Relaxed structures: Ba3Se2Po

Films of Ba3Se2Po were cut with (10-10) or (11-20) faces. Each has the bulk's composition, and bare surfaces. Indices refer to the conventional cell of the ordered crystal (P-3m1). On the cubic axes of the simpler crystal in which Se and Po aren't told apart, (10-10) is of the type {211} and (11-20) is of the type {110}. The in-plane lattice was held at the bulk's, and all atoms relaxed.

The (11-20) surface of Ba3Se2Po (P-3m1), 9.5 Å film, relaxed in HSE06:
24
Lattice="11.8513 0 0 0 8.326 0 0 0 20.1124" pbc="T T F"
Po 5.926 4.163 6.157
Ba 3.709 1.252 6.571
Ba 8.142 7.074 6.571
Se 10.009 1.428 6.681
Ba 0 4.163 6.732
Se 1.842 6.898 6.681
Ba 8.02 2.865 8.668
Ba 3.831 5.461 8.668
Ba 0 0 8.829
Po 5.926 0 8.809
Se 1.949 2.723 8.764
Se 9.902 5.603 8.764
Se 9.902 1.44 11.349
Ba 0 4.163 11.283
Po 5.926 4.163 11.303
Se 1.949 6.886 11.349
Ba 3.831 1.298 11.444
Ba 8.02 7.028 11.444
Ba 0 0 13.38
Se 1.842 2.735 13.432
Se 10.009 5.591 13.432
Ba 8.142 2.911 13.542
Ba 3.709 5.415 13.542
Po 5.926 0 13.955

The (11-20) surface of Ba3Se2Po (P-3m1), 9.5 Å film, relaxed in PBEsol:
24
Lattice="11.6906 0 0 0 8.2127 0 0 0 20.1124" pbc="T T F"
Po 5.845 4.106 6.24
Ba 3.66 1.245 6.595
Ba 8.031 6.968 6.595
Se 9.875 1.412 6.731
Se 1.815 6.8 6.731
Ba 0 4.106 6.763
Ba 7.922 2.818 8.72
Ba 3.768 5.394 8.72
Po 5.845 0 8.816
Se 1.927 2.681 8.788
Se 9.764 5.532 8.788
Ba 0 0 8.862
Se 9.764 1.425 11.324
Ba 0 4.106 11.25
Po 5.845 4.106 11.296
Se 1.927 6.787 11.324
Ba 3.768 1.288 11.393
Ba 7.922 6.925 11.393
Ba 0 0 13.349
Se 1.815 2.694 13.382
Se 9.875 5.519 13.382
Ba 8.031 2.862 13.517
Ba 3.66 5.351 13.517
Po 5.845 0 13.872

The (11-20) surface of Ba3Se2Po (P-3m1), 9.5 Å film, relaxed in r2SCAN:
24
Lattice="11.87 0 0 0 8.3447 0 0 0 20.1124" pbc="T T F"
Po 5.935 4.172 6.156
Ba 3.71 1.255 6.553
Ba 8.16 7.089 6.553
Se 10.03 1.433 6.68
Ba 0 4.172 6.723
Se 1.84 6.912 6.68
Ba 8.037 2.869 8.679
Ba 3.833 5.476 8.679
Ba 0 0 8.84
Po 5.935 0 8.8
Se 1.955 2.727 8.771
Se 9.915 5.618 8.771
Se 9.915 1.446 11.342
Ba 0 4.172 11.272
Po 5.935 4.172 11.313
Se 1.955 6.899 11.342
Ba 3.833 1.303 11.434
Ba 8.037 7.041 11.434
Ba 0 0 13.389
Se 1.84 2.739 13.432
Se 10.03 5.605 13.432
Ba 8.16 2.917 13.559
Ba 3.71 5.428 13.559
Po 5.935 0 13.956
